Relaxed point defects in Y6PtCl10 (P-1)

Each is one defect in a periodic cell, named by the atoms that it adds and removes. Nearby atoms may have rearranged, and its site needn't be the most stable one. Unless it was free, the lattice is the bulk crystal's, which may come from another functional.

One interstitial Pt atom (Cl30Pt4Y18, charge -2), loosely relaxed in r2SCAN+rVV10:
52
Lattice="-3.6799 4.8163 7.941 5.9559 -3.5407 7.9308 11.363 8.3531 -0.0106" pbc="T T T"
Pt 0.094 0.084 0.195
Cl 4.581 4.659 1.416
Y 1.99 1.046 2.197
Y 10.309 7.127 2.168
Cl 4.714 0.984 2.975
Cl 5.468 7.388 3.685
Cl 12.433 7.467 3.888
Cl 9.18 5.666 4.29
Cl 2.352 2.444 4.668
Cl 5.735 3.75 5.074
Cl 9.288 1.867 5.63
Y 4.356 6.013 5.878
Y 11.335 6.112 5.984
Y 8.177 4.149 6.398
Y 0.987 4.259 6.449
Cl 5.66 0.151 6.53
Cl 9.77 8.367 6.502
Cl 3.307 8.541 6.67
Y 3.927 2.345 6.933
Y 11.407 2.5 7.113
Y 8.755 10.865 7.137
Cl 6.747 6.47 7.33
Cl 13.801 6.554 7.395
Cl 1.295 1.55 7.479
Pt 3.239 4.742 7.881
Pt 10.265 4.784 7.986
Pt -0.787 3.955 8.521
Cl 6.799 3.066 8.564
Cl 13.829 3.148 8.654
Y 4.846 -1.158 8.833
Y 2.193 7.022 8.753
Y 9.093 7.057 8.847
Cl 7.746 9.48 9.352
Cl 3.728 1.201 9.512
Y 5.247 5.202 9.533
Y 12.305 5.442 9.592
Y 1.769 3.312 9.697
Cl 7.018 -0.029 9.813
Y 9.151 3.457 9.999
Cl 4.373 7.659 10.199
Cl 11.267 7.81 10.239
Cl 7.762 5.766 10.85
Cl 14.779 5.833 10.862
Cl 4.138 3.94 11.615
Cl 8.072 2.389 12.244
Cl 1.207 2.181 12.342
Cl 4.544 0.27 12.851
Cl 9.137 8.701 13.093
Cl 12.457 6.73 13.66
Y 3.488 2.615 13.962
Y 11.638 9.119 14.427
Cl 5.945 3.424 14.815

One interstitial Pt atom (Cl30Pt4Y18, charge -4), loosely relaxed in r2SCAN+rVV10:
52
Lattice="-3.6799 4.8163 7.941 5.9559 -3.5407 7.9308 11.363 8.3531 -0.0106" pbc="T T T"
Y 2.292 0.671 1.583
Cl 4.631 0.953 3.057
Cl 5.382 7.433 3.708
Cl 9.559 5.61 4.101
Cl 12.744 7.789 4.061
Cl 2.346 2.666 4.861
Cl 5.685 3.759 5.139
Cl 9.223 1.987 5.733
Y 4.135 6.005 5.866
Y 11.466 6.31 6.002
Cl 9.752 8.399 6.19
Y 8.251 4.418 6.334
Cl 5.668 0.142 6.673
Y 0.822 4.068 6.7
Cl 3.051 8.559 6.698
Y 8.644 10.807 6.742
Y 3.936 2.406 6.974
Cl 6.557 6.413 7.08
Y 11.356 2.693 7.186
Cl 13.916 6.56 7.444
Cl 1.365 1.393 7.57
Pt 3.128 4.765 7.966
Pt 10.28 5.062 7.996
Pt 7.746 13.073 8.015
Cl 6.836 3.19 8.531
Cl 13.662 3.122 8.647
Cl 7.053 9.04 8.694
Pt -0.893 2.904 8.849
Y 2.11 7.05 8.856
Y 9.418 7.63 8.88
Y 4.956 -1.362 8.996
Cl 10.418 1.286 9.341
Cl 3.917 1.179 9.508
Y 5.231 5.309 9.481
Y 12.404 5.457 9.621
Y 1.815 3.207 9.843
Cl 7.191 -0.325 9.85
Y 9.097 3.792 10
Y 7.876 11.18 10.01
Cl 4.222 7.655 10.363
Cl 11.548 7.816 10.434
Cl 7.766 6.128 10.711
Cl 14.724 6.078 10.947
Cl 4.232 3.986 11.656
Cl 7.922 2.582 12.171
Cl 1.029 2.263 12.42
Cl 4.647 0.46 12.81
Cl 9.07 8.79 13.035
Cl 12.175 6.672 13.553
Y 3.286 2.629 13.894
Y 11.507 9.019 14.533
Cl 5.718 3.247 15.171

One interstitial Pt atom (Cl30Pt4Y18, charge -1, atomic moments summing to 0.7 μB), loosely relaxed in r2SCAN+rVV10:
52
Lattice="-3.6799 4.8163 7.941 5.9559 -3.5407 7.9308 11.363 8.3531 -0.0106" pbc="T T T"
Pt 0.132 0.072 0.201
Cl 4.568 4.649 1.399
Y 1.994 1.049 2.226
Y 10.316 7.106 2.173
Cl 4.745 0.968 2.985
Cl 5.43 7.388 3.702
Cl 12.443 7.45 3.881
Cl 9.19 5.664 4.292
Cl 2.362 2.424 4.673
Cl 5.684 3.761 5.155
Cl 9.278 1.873 5.624
Y 4.344 6.047 5.907
Y 11.346 6.111 5.992
Y 8.185 4.154 6.399
Y 0.978 4.283 6.354
Cl 5.634 0.132 6.535
Cl 9.773 8.357 6.511
Cl 3.316 8.541 6.703
Y 3.911 2.308 6.944
Y 11.402 2.505 7.101
Y 8.782 10.859 7.13
Cl 6.715 6.461 7.363
Cl 13.824 6.545 7.406
Cl 1.25 1.592 7.487
Pt 3.218 4.738 7.877
Pt 10.269 4.787 7.99
Pt -0.749 4.063 8.458
Cl 6.761 3.092 8.564
Cl 13.848 3.153 8.653
Y 2.146 7.031 8.743
Y 4.86 -1.181 8.852
Y 9.11 7.062 8.863
Cl 7.759 9.489 9.338
Cl 3.709 1.178 9.49
Y 5.231 5.228 9.567
Y 12.311 5.431 9.607
Y 1.781 3.309 9.701
Cl 7.019 -0.032 9.825
Y 9.147 3.454 9.985
Cl 4.309 7.654 10.22
Cl 11.284 7.808 10.239
Cl 7.747 5.753 10.84
Cl 14.803 5.811 10.864
Cl 4.112 3.934 11.597
Cl 8.102 2.359 12.23
Cl 1.225 2.166 12.338
Cl 4.531 0.273 12.828
Cl 9.158 8.702 13.106
Cl 12.488 6.731 13.663
Y 3.497 2.632 13.954
Y 11.656 9.109 14.429
Cl 5.978 3.443 14.717

One interstitial Pt atom (Cl30Pt4Y18, charge -3, atomic moments summing to 0.6 μB), loosely relaxed in r2SCAN+rVV10:
52
Lattice="-3.6799 4.8163 7.941 5.9559 -3.5407 7.9308 11.363 8.3531 -0.0106" pbc="T T T"
Pt 0.1 0.108 0.242
Y 10.327 7.175 2.215
Y 2.042 1.114 2.257
Cl 4.744 0.678 3.169
Cl 5.485 7.38 3.679
Cl 12.502 7.419 3.911
Cl 9.167 5.7 4.31
Cl 2.533 2.456 4.636
Cl 5.746 3.841 5.102
Cl 9.27 1.968 5.565
Cl 6.559 10.25 5.808
Y 4.354 6.105 5.963
Y 11.353 6.123 5.994
Y 1.048 4.218 6.288
Y 8.153 4.203 6.42
Cl 9.762 8.365 6.533
Cl 5.767 0.163 6.585
Cl 3.249 8.529 6.749
Y 4.02 2.362 6.958
Y 11.39 2.492 7.106
Cl 1.356 1.489 7.344
Y 8.845 10.883 7.253
Cl 6.723 6.53 7.426
Cl 13.818 6.528 7.397
Pt 3.212 4.714 7.865
Pt 10.265 4.797 7.984
Pt -0.768 4.309 8.269
Cl 6.765 3.124 8.584
Cl 13.845 3.153 8.67
Y 1.745 6.796 8.736
Y 4.854 -1.144 8.843
Y 9.103 7.06 8.88
Cl 10.459 1.106 9.285
Cl 3.668 1.177 9.494
Cl 7.825 9.504 9.467
Y 1.629 3.253 9.564
Y 5.107 5.29 9.592
Y 12.319 5.425 9.583
Cl 6.945 0.005 9.929
Y 9.158 3.464 9.985
Cl 4.012 7.616 10.242
Cl 11.301 7.818 10.237
Cl 7.74 5.751 10.856
Cl 14.761 5.851 10.873
Cl 4.14 3.827 11.574
Cl 8.23 2.281 12.179
Cl 1.258 2.113 12.353
Cl 4.506 0.196 12.838
Cl 9.155 8.689 13.118
Y 3.575 2.595 13.999
Cl 6.105 3.522 14.325
Y 11.688 9.105 14.448

One interstitial Cl atom (Cl31Pt3Y18, charge +1), loosely relaxed in r2SCAN+rVV10:
52
Lattice="-3.6799 4.8163 7.941 5.9559 -3.5407 7.9308 11.363 8.3531 -0.0106" pbc="T T T"
Cl 4.662 4.699 1.514
Y 1.974 0.577 1.608
Y 10.097 6.965 1.893
Cl 4.506 0.878 2.898
Cl 12.255 7.41 3.582
Cl 5.563 7.281 3.801
Cl 2.256 5.657 4.272
Cl 9.445 5.711 4.423
Cl -1.194 3.857 5.021
Cl 5.974 3.857 5.172
Cl 2.225 1.962 5.486
Cl 9.518 1.864 5.877
Y 4.428 6.079 5.982
Y 11.707 6.286 6.055
Y 1.234 4.232 6.377
Y 8.51 4.195 6.436
Cl 14.309 7.102 6.375
Cl 10.131 8.487 6.562
Cl 6.093 0.24 6.654
Y 4.382 2.462 6.959
Y 8.772 10.901 6.979
Y 11.692 2.529 7.33
Cl 6.936 6.469 7.324
Cl -0.176 6.538 7.414
Pt 3.346 4.752 7.968
Pt 10.485 4.948 8.204
Cl 13.155 4.912 8.157
Cl 4.661 10.45 8.17
Cl -0.221 3.093 8.536
Y 4.809 -1.257 8.646
Cl 6.997 3.111 8.584
Y 9.157 7.189 8.803
Y 2.261 7.05 8.89
Cl 3.339 1.034 9.14
Cl 7.812 9.506 9.181
Y 5.43 5.341 9.556
Y 2.239 3.44 9.964
Y 9.276 3.495 10.108
Cl 6.924 -0.587 10.158
Cl 11.04 8.297 10.279
Y 12.172 5.97 10.449
Cl 4.404 7.637 10.393
Cl 7.896 5.795 10.847
Cl 14.891 5.782 10.813
Cl 4.524 3.777 11.567
Cl 1.408 2.067 12.143
Cl 8.952 8.658 13.031
Cl 12.582 6.8 13.142
Y 3.454 2.608 13.835
Y 11.481 9.129 14.186
Cl 8.768 4.78 14.414
Pt 13.581 9.6 15.788

One interstitial Cl atom (Cl31Pt3Y18, charge -1), loosely relaxed in r2SCAN+rVV10:
52
Lattice="-3.6799 4.8163 7.941 5.9559 -3.5407 7.9308 11.363 8.3531 -0.0106" pbc="T T T"
Cl 4.549 4.65 1.499
Y 2.094 0.464 1.641
Y 10.3 6.709 1.884
Cl 1.115 2.845 2.385
Cl 9.048 9.047 2.897
Cl 4.566 0.917 2.984
Cl 12.366 7.461 3.732
Cl 5.481 7.49 3.805
Cl 9.267 5.635 4.32
Cl 2.242 5.716 4.356
Cl 5.803 3.809 5.123
Cl -1.123 3.855 5.097
Cl 2.28 1.774 5.773
Cl 9.257 1.769 5.789
Y 4.443 6.102 6
Y 11.46 6.071 5.953
Y 1.284 4.166 6.43
Y 8.288 4.165 6.426
Cl 10.152 8.437 6.545
Cl 3.04 8.427 6.638
Cl 5.889 0.118 6.748
Y 8.708 10.76 7.005
Y 4.444 2.468 7.16
Y 11.422 2.493 7.203
Cl -0.148 6.507 7.396
Cl 6.865 6.454 7.386
Cl 13.871 6.479 7.366
Cl 6.185 9.736 7.566
Pt 3.354 4.772 8.026
Pt 10.353 4.797 8.024
Pt 7.734 13.083 7.962
Cl -0.126 3.034 8.575
Cl 6.851 3.047 8.67
Cl 13.64 3.189 8.75
Y 9.261 7.104 8.824
Y 4.897 -1.397 8.906
Y 2.227 7.049 8.908
Cl 3.555 1.069 9.38
Y 5.413 5.371 9.619
Y 12.417 5.504 9.643
Cl 8.54 9.572 9.682
Cl 11.519 7.975 9.925
Y 2.236 3.424 10.047
Y 9.252 3.532 10.083
Cl 4.416 7.755 10.296
Cl 7.876 5.819 10.906
Cl 4.468 3.824 11.665
Cl 1.087 2.345 12.349
Cl 13.1 7.274 12.7
Cl 9.127 8.562 13.084
Y 3.373 2.533 13.892
Y 11.632 8.795 14.339

One interstitial Cl atom (Cl31Pt3Y18, charge -3), loosely relaxed in r2SCAN+rVV10:
52
Lattice="-3.6799 4.8163 7.941 5.9559 -3.5407 7.9308 11.363 8.3531 -0.0106" pbc="T T T"
Y 2.022 0.613 1.542
Y 10.254 6.978 2.027
Cl 0.99 2.922 2.345
Cl 4.501 0.987 2.836
Cl 9.021 9.255 2.99
Cl 6.042 6.827 3.564
Cl 12.498 7.376 3.607
Cl 9.276 5.696 4.299
Cl 5.76 3.731 5.015
Cl 2.162 1.746 5.71
Cl 9.149 1.899 5.727
Y 4.365 6.094 5.707
Cl 6.649 10.063 5.818
Y 11.435 6.19 5.969
Y 1.191 4.205 6.221
Y 8.226 4.312 6.479
Cl 5.69 0.123 6.56
Cl 10.115 8.517 6.598
Y 4.38 2.543 7.04
Y 11.351 2.575 7.133
Y 8.808 10.889 7.064
Cl 13.89 6.483 7.176
Cl -0.241 6.557 7.235
Cl 6.715 6.563 7.228
Pt 3.219 4.809 7.857
Pt 10.336 4.881 7.963
Cl 13.82 2.999 8.5
Cl -0.226 3.113 8.521
Cl 6.74 3.119 8.523
Y 2.144 7.113 8.694
Y 4.766 -1.309 8.799
Y 9.516 7.175 9.097
Cl 10.352 1.108 9.247
Cl 7.851 9.432 9.275
Cl 3.682 1.201 9.356
Y 5.301 5.424 9.374
Cl 11.984 8.17 9.544
Y 12.454 5.415 9.689
Y 2.154 3.475 9.898
Cl 4.332 7.828 10.076
Y 9.531 3.748 10.299
Cl 7.568 5.84 10.741
Cl 10.509 6.091 11.448
Cl 4.31 3.968 11.578
Cl 8.057 2.168 12.083
Cl 1.098 2.174 12.181
Cl 4.649 0.303 12.882
Cl 9.019 8.708 12.972
Y 3.29 2.572 13.818
Y 11.538 8.947 14.277
Cl 9.007 4.964 14.436
Pt 13.597 9.591 15.853

One interstitial Cl atom (Cl31Pt3Y18, charge -2, atomic moments summing to 0.7 μB), loosely relaxed in r2SCAN+rVV10:
52
Lattice="-3.6799 4.8163 7.941 5.9559 -3.5407 7.9308 11.363 8.3531 -0.0106" pbc="T T T"
Y 2.038 0.604 1.556
Y 10.261 6.99 2.024
Cl 4.505 0.966 2.847
Cl 8.98 9.275 2.946
Cl 6.028 6.803 3.526
Cl 12.497 7.365 3.607
Cl 9.288 5.705 4.298
Cl 5.774 3.758 5.027
Cl 2.188 1.756 5.691
Cl 9.144 1.908 5.723
Y 4.363 6.129 5.707
Cl 6.655 10.093 5.798
Y 11.428 6.185 5.975
Y 1.203 4.194 6.238
Y 8.223 4.314 6.476
Cl 5.724 0.116 6.561
Cl 10.105 8.505 6.604
Y 4.402 2.543 7.032
Y 11.337 2.569 7.124
Y 8.802 10.876 7.074
Cl -0.244 6.545 7.238
Cl 13.891 6.485 7.219
Cl 6.715 6.57 7.23
Pt 3.227 4.808 7.842
Pt 10.333 4.88 7.98
Cl 13.833 3.016 8.5
Cl -0.228 3.107 8.524
Cl 6.753 3.127 8.54
Y 2.151 7.112 8.707
Y 4.795 -1.295 8.786
Y 9.485 7.168 9.109
Cl 10.335 1.102 9.23
Cl 3.687 1.202 9.344
Cl 7.825 9.434 9.263
Y 5.299 5.43 9.383
Cl 11.97 8.147 9.552
Y 12.412 5.403 9.674
Y 2.169 3.476 9.891
Cl 4.323 7.824 10.092
Cl 6.967 -0.607 10.22
Y 9.483 3.728 10.305
Cl 7.557 5.827 10.753
Cl 10.491 6.075 11.461
Cl 4.316 3.961 11.568
Cl 8.035 2.151 12.098
Cl 1.106 2.184 12.185
Cl 4.655 0.296 12.914
Cl 9.042 8.712 12.988
Y 3.305 2.576 13.802
Y 11.55 8.958 14.272
Cl 9.009 4.972 14.453
Pt 13.613 9.604 15.85

Y in place of one Pt atom (Cl30Pt2Y19, charge +1), relaxed in r2SCAN+rVV10:
51
Lattice="-3.6799 4.8163 7.941 5.9559 -3.5407 7.9308 11.363 8.3531 -0.0106" pbc="T T T"
Cl 7.882 6.598 0.849
Y 1.875 0.485 1.433
Y 10.378 6.842 2.178
Cl 1.519 3.012 2.38
Cl 4.37 0.963 2.817
Cl 5.415 7.34 3.635
Cl 12.591 7.342 3.64
Cl 9.315 5.721 4.373
Cl 5.775 3.873 5.053
Cl 7.059 9.587 5.383
Cl 2.118 1.845 5.69
Cl 9.312 1.821 5.673
Y 4.402 6.142 5.918
Y 11.523 6.213 5.995
Y 1.16 4.258 6.323
Y 8.28 4.177 6.359
Cl 5.893 0.256 6.641
Cl 10.241 8.545 6.714
Cl 3.288 8.553 6.685
Y 4.315 2.543 6.979
Y 11.454 2.502 7.114
Y 8.637 10.9 7.112
Cl -0.311 6.527 7.269
Cl 6.82 6.5 7.357
Cl 13.887 6.577 7.41
Pt 3.264 4.829 7.922
Pt 10.363 4.795 7.957
Y 16.145 4.834 7.959
Cl -0.3 3.089 8.522
Cl 6.762 3.052 8.584
Y 9.207 7.052 8.792
Y 2.182 7.113 8.852
Y 5.253 -0.682 9.106
Cl 3.298 1.169 9.233
Cl 10.465 1.124 9.284
Cl 7.959 9.406 9.384
Y 12.472 5.311 9.526
Y 5.338 5.381 9.569
Y 2.113 3.57 9.945
Y 9.183 3.477 9.971
Cl 11.543 7.812 10.235
Cl 4.364 7.766 10.253
Cl 15.064 5.88 10.55
Cl 7.853 5.779 10.838
Cl 4.326 3.806 11.61
Cl 0.98 2.437 12.236
Cl 8.085 2.343 12.273
Y 11.79 8.257 12.91
Cl 4.636 0.297 12.952
Cl 9.158 8.647 13.006
Y 3.221 2.525 13.858

Y in place of one Pt atom (Cl30Pt2Y19, charge +3), loosely relaxed in r2SCAN+rVV10:
51
Lattice="-3.6799 4.8163 7.941 5.9559 -3.5407 7.9308 11.363 8.3531 -0.0106" pbc="T T T"
Cl 8.259 6.552 1.168
Y 1.945 0.494 1.52
Y 10.446 5.65 2.462
Cl 1.647 3 2.567
Cl 4.438 1.031 2.829
Cl 5.538 7.199 3.601
Cl 12.185 7.42 3.598
Cl 9.03 6.122 4.629
Cl 5.744 3.922 5.025
Cl 6.82 9.92 5.411
Cl 8.959 1.783 5.52
Cl 1.979 2.031 5.737
Y 11.48 6.18 6.027
Y 4.474 6.289 5.999
Y 8.198 4.187 6.398
Y 1.174 4.495 6.401
Cl 5.749 0.257 6.67
Y 11.181 2.304 6.778
Cl 10.424 8.528 6.836
Y 4.224 2.658 6.919
Cl 14.051 5.792 6.905
Cl 3.541 8.777 6.854
Y 8.686 11.047 6.987
Cl -0.44 6.577 7.325
Cl 6.88 6.339 7.439
Pt 10.423 4.624 7.922
Pt 3.336 4.982 7.998
Y 16.18 4.826 8.316
Cl -0.282 3.158 8.526
Cl 7.814 9.069 8.603
Cl 6.739 2.868 8.678
Y 9.389 6.91 8.861
Cl 10.321 0.964 9.002
Cl 3.166 1.191 9.058
Y 2.498 7.282 9.112
Y 5.42 -0.232 9.281
Y 12.56 5.135 9.515
Y 5.465 5.277 9.651
Y 2.162 3.641 9.948
Y 9.292 3.305 9.955
Cl 4.922 7.967 10.24
Cl 15.043 6.331 10.323
Cl 11.539 7.628 10.408
Cl 7.997 5.645 10.873
Cl 4.322 3.712 11.649
Cl 1.023 2.473 12.148
Cl 8.15 2.512 12.353
Cl 8.629 8.8 12.366
Cl 4.634 0.447 12.926
Y 11.429 8.551 13.006
Y 3.136 2.573 13.988

Y in place of one Pt atom (Cl30Pt2Y19, charge -1, atomic moments summing to 1.2 μB), loosely relaxed in r2SCAN+rVV10:
51
Lattice="-3.6799 4.8163 7.941 5.9559 -3.5407 7.9308 11.363 8.3531 -0.0106" pbc="T T T"
Cl 7.781 6.49 1.016
Cl 4.48 4.611 1.437
Y 1.955 1.586 2.577
Y 9.729 7.773 2.857
Cl 4.57 0.836 2.955
Cl 12.609 7.234 3.529
Cl 5.499 7.451 3.629
Cl 9.526 5.274 4.022
Cl 5.771 3.827 4.992
Cl 2.125 1.993 5.35
Cl 9.384 1.676 5.717
Y 11.624 5.873 5.737
Y 4.429 6.11 5.92
Cl 10.133 8.281 5.867
Y 8.618 10.647 6.039
Y 8.358 4.078 6.234
Y 1.146 4.377 6.418
Cl 5.731 0.098 6.543
Cl 3.22 8.44 6.731
Y 4.372 2.486 7.01
Y 11.534 2.453 7.155
Cl 6.876 6.464 7.179
Cl 13.87 6.625 7.167
Cl -0.175 6.624 7.42
Pt 10.392 4.763 7.838
Pt 3.307 4.75 7.952
Cl -0.151 2.886 8.306
Cl 6.859 3.118 8.43
Y 9.298 7.09 8.531
Cl 8.222 9.607 8.59
Y 8.417 12.452 8.724
Y 4.85 -1.352 8.821
Y 2.221 7.019 8.875
Cl 3.279 1.022 9.032
Y 12.512 5.48 9.39
Y 5.371 5.238 9.571
Y 2.116 3.32 9.929
Y 9.269 3.558 9.926
Cl 6.737 0.242 10.009
Cl 11.369 7.863 9.967
Cl 4.395 7.595 10.331
Cl 7.912 5.887 10.652
Cl 14.406 6.566 11.194
Cl 4.26 3.829 11.634
Cl 8.165 2.375 12.25
Cl 1.226 2.002 12.345
Cl 4.837 0.561 12.735
Cl 9.367 8.456 13.121
Cl 12.062 6.59 13.712
Y 3.309 2.487 14.067
Y 11.672 9.033 14.835

Y in place of one Pt atom (Cl30Pt2Y19, charge -3, atomic moments summing to 1.3 μB), loosely relaxed in r2SCAN+rVV10:
51
Lattice="-3.6799 4.8163 7.941 5.9559 -3.5407 7.9308 11.363 8.3531 -0.0106" pbc="T T T"
Y 2.232 0.921 1.654
Y 9.516 7.347 2.216
Cl 4.701 1.072 3.069
Cl 12.292 7.283 3.423
Cl 5.527 7.259 3.656
Cl 9.107 5.713 4.379
Cl 5.747 3.782 5.103
Cl 2.136 1.931 5.636
Cl 9.185 1.858 5.658
Y 11.472 6.112 5.839
Y 4.348 6.055 5.923
Y 8.539 10.624 5.949
Y 8.222 4.223 6.445
Cl 3.045 8.413 6.52
Cl 10.442 8.591 6.546
Cl 5.817 0.11 6.606
Y 1.01 4.207 6.609
Y 11.42 2.544 6.99
Y 4.319 2.449 7.1
Cl 13.841 6.714 7.132
Cl 6.794 6.515 7.308
Cl -0.076 6.729 7.31
Pt 10.356 4.827 7.918
Pt 3.295 4.767 8.006
Cl 13.679 2.712 8.441
Y 8.131 12.321 8.409
Cl 6.828 3.081 8.637
Cl 7.99 9.511 8.656
Y 4.955 -1.439 8.752
Y 9.435 7.177 8.816
Y 2.249 7.09 8.851
Cl -0.16 3.143 8.966
Cl 10.453 1.119 9.242
Cl 3.518 1.095 9.303
Y 12.651 5.348 9.434
Y 5.403 5.376 9.549
Y 9.307 3.536 10.005
Cl 11.653 7.841 10.043
Cl 7.075 -0.321 10.072
Y 2.264 3.478 10.131
Cl 4.48 7.806 10.191
Cl 7.929 5.865 10.805
Cl 14.842 6.288 11.183
Cl 4.472 3.899 11.693
Cl 8.149 2.176 12.249
Cl 1.163 2.236 12.331
Cl 4.927 0.506 12.633
Cl 9.122 8.687 12.905
Cl 11.978 6.632 13.339
Y 3.408 2.391 14.004
Y 11.572 9.062 14.493

Y in place of one Pt atom (Cl30Pt2Y19, charge +2, atomic moments summing to 0.7 μB), loosely relaxed in r2SCAN+rVV10:
51
Lattice="-3.6799 4.8163 7.941 5.9559 -3.5407 7.9308 11.363 8.3531 -0.0106" pbc="T T T"
Cl 8.299 6.532 1.248
Y 1.876 0.387 1.454
Cl 1.555 2.907 2.489
Y 10.676 6.031 2.523
Cl 4.404 0.954 2.754
Cl 12.679 7.274 3.746
Cl 5.528 7.444 3.71
Cl 9.065 6.164 4.63
Cl 5.808 3.959 4.965
Cl 9.008 1.862 5.519
Cl 2.042 1.915 5.671
Y 4.46 6.232 5.952
Y 11.477 6.206 6.05
Cl 6.238 10.297 6.248
Y 1.176 4.367 6.314
Y 8.213 4.249 6.43
Cl 5.899 0.304 6.547
Y 11.191 2.362 6.841
Y 4.293 2.602 6.823
Cl 3.283 8.623 6.751
Cl 10.366 8.538 6.856
Cl 14.024 5.993 6.977
Y 8.74 10.94 6.967
Cl -0.371 6.5 7.305
Cl 6.875 6.434 7.418
Pt 3.327 4.874 7.902
Pt 10.437 4.69 7.962
Y 16.209 4.682 8.118
Cl -0.259 3.076 8.487
Cl 6.799 2.95 8.618
Cl 3.203 1.11 8.949
Y 2.313 7.148 8.939
Cl 7.855 9.096 8.885
Y 9.399 6.934 8.962
Y 5.406 -0.401 9.057
Cl 10.319 1.006 9.074
Y 12.625 5.134 9.5
Y 5.408 5.318 9.587
Y 2.196 3.552 9.867
Y 9.312 3.354 9.985
Cl 4.59 7.811 10.211
Cl 15.089 6.231 10.283
Cl 11.599 7.608 10.541
Cl 7.946 5.64 10.879
Cl 4.368 3.687 11.573
Cl 1.04 2.717 12.138
Cl 8.153 2.398 12.274
Cl 8.619 8.734 12.53
Cl 4.641 0.351 12.9
Y 11.364 8.89 12.967
Y 3.159 2.528 13.931

Y in place of one Pt atom (Cl30Pt2Y19, charge -2, atomic moments summing to 0.6 μB), loosely relaxed in r2SCAN+rVV10:
51
Lattice="-3.6799 4.8163 7.941 5.9559 -3.5407 7.9308 11.363 8.3531 -0.0106" pbc="T T T"
Y 2.218 0.953 1.696
Y 9.719 7.305 2.186
Cl 4.705 1.076 3.042
Cl 12.338 7.286 3.37
Cl 5.596 7.281 3.605
Cl 9.053 5.815 4.382
Cl 5.759 3.777 5.094
Cl 2.162 1.912 5.639
Cl 9.204 1.852 5.644
Y 11.465 6.117 5.804
Y 4.389 6.063 5.924
Y 8.481 10.562 5.963
Y 8.233 4.219 6.411
Cl 10.415 8.58 6.507
Cl 5.797 0.092 6.629
Y 1.091 4.221 6.563
Cl 3.121 8.445 6.564
Y 11.423 2.533 6.983
Y 4.332 2.456 7.112
Cl 13.834 6.707 7.141
Cl 6.822 6.515 7.325
Cl -0.087 6.695 7.335
Pt 10.366 4.831 7.891
Pt 3.317 4.788 8.007
Y 8.143 12.336 8.391
Cl 13.629 2.828 8.589
Cl 6.854 3.077 8.623
Cl 7.973 9.54 8.651
Y 4.923 -1.455 8.771
Y 9.393 7.169 8.774
Cl -0.155 3.208 8.881
Y 2.284 7.116 8.86
Cl 10.419 1.122 9.217
Cl 3.499 1.072 9.307
Y 12.588 5.391 9.381
Y 5.415 5.352 9.578
Y 9.316 3.547 9.985
Cl 11.604 7.849 10.025
Cl 7.004 -0.328 10.141
Y 2.273 3.469 10.114
Cl 4.521 7.81 10.184
Cl 7.953 5.865 10.799
Cl 14.736 6.127 11.203
Cl 4.466 3.861 11.712
Cl 8.177 2.224 12.243
Cl 1.152 2.222 12.331
Cl 4.861 0.411 12.695
Cl 9.134 8.692 12.923
Cl 11.927 6.627 13.381
Y 3.368 2.376 14.028
Y 11.551 9.073 14.524

Y in place of one Pt atom (Cl30Pt2Y19, charge -4, atomic moments summing to 0.7 μB), loosely relaxed in r2SCAN+rVV10:
51
Lattice="-3.6799 4.8163 7.941 5.9559 -3.5407 7.9308 11.363 8.3531 -0.0106" pbc="T T T"
Y 2.301 0.906 1.623
Y 9.509 7.352 2.191
Cl 4.72 1.081 3.115
Cl 12.316 7.296 3.434
Cl 5.513 7.27 3.672
Cl 9.137 5.695 4.362
Cl 5.722 3.778 5.119
Cl 2.061 1.939 5.648
Cl 9.202 1.877 5.648
Y 11.504 6.118 5.829
Y 4.282 6.039 5.899
Y 8.549 10.628 5.908
Y 8.228 4.238 6.438
Cl 10.452 8.593 6.536
Cl 5.831 0.134 6.619
Y 0.862 4.161 6.703
Y 11.438 2.559 6.995
Y 4.251 2.435 7.088
Cl 13.854 6.764 7.092
Cl 6.754 6.502 7.274
Cl -0.085 6.769 7.281
Pt 10.366 4.844 7.906
Pt 3.256 4.76 7.996
Y 8.188 12.292 8.419
Cl 13.683 2.661 8.453
Cl 6.829 3.104 8.631
Cl 7.987 9.48 8.637
Y 4.988 -1.475 8.736
Y 2.195 7.077 8.842
Y 9.478 7.191 8.821
Cl -0.13 3.033 9.063
Cl 10.456 1.142 9.247
Cl 3.538 1.093 9.317
Y 12.718 5.359 9.392
Y 5.378 5.38 9.518
Y 9.317 3.56 9.998
Cl 7.092 -0.367 10.111
Cl 11.688 7.831 10.065
Y 2.27 3.484 10.155
Cl 4.44 7.792 10.195
Cl 7.921 5.899 10.775
Cl 14.858 6.283 11.174
Cl 4.485 3.926 11.698
Cl 8.127 2.207 12.199
Cl 1.16 2.259 12.341
Cl 4.943 0.515 12.59
Cl 9.147 8.694 12.903
Cl 11.979 6.627 13.395
Y 3.402 2.369 14.023
Cl 8.966 4.869 14.436
Y 11.59 9.095 14.551
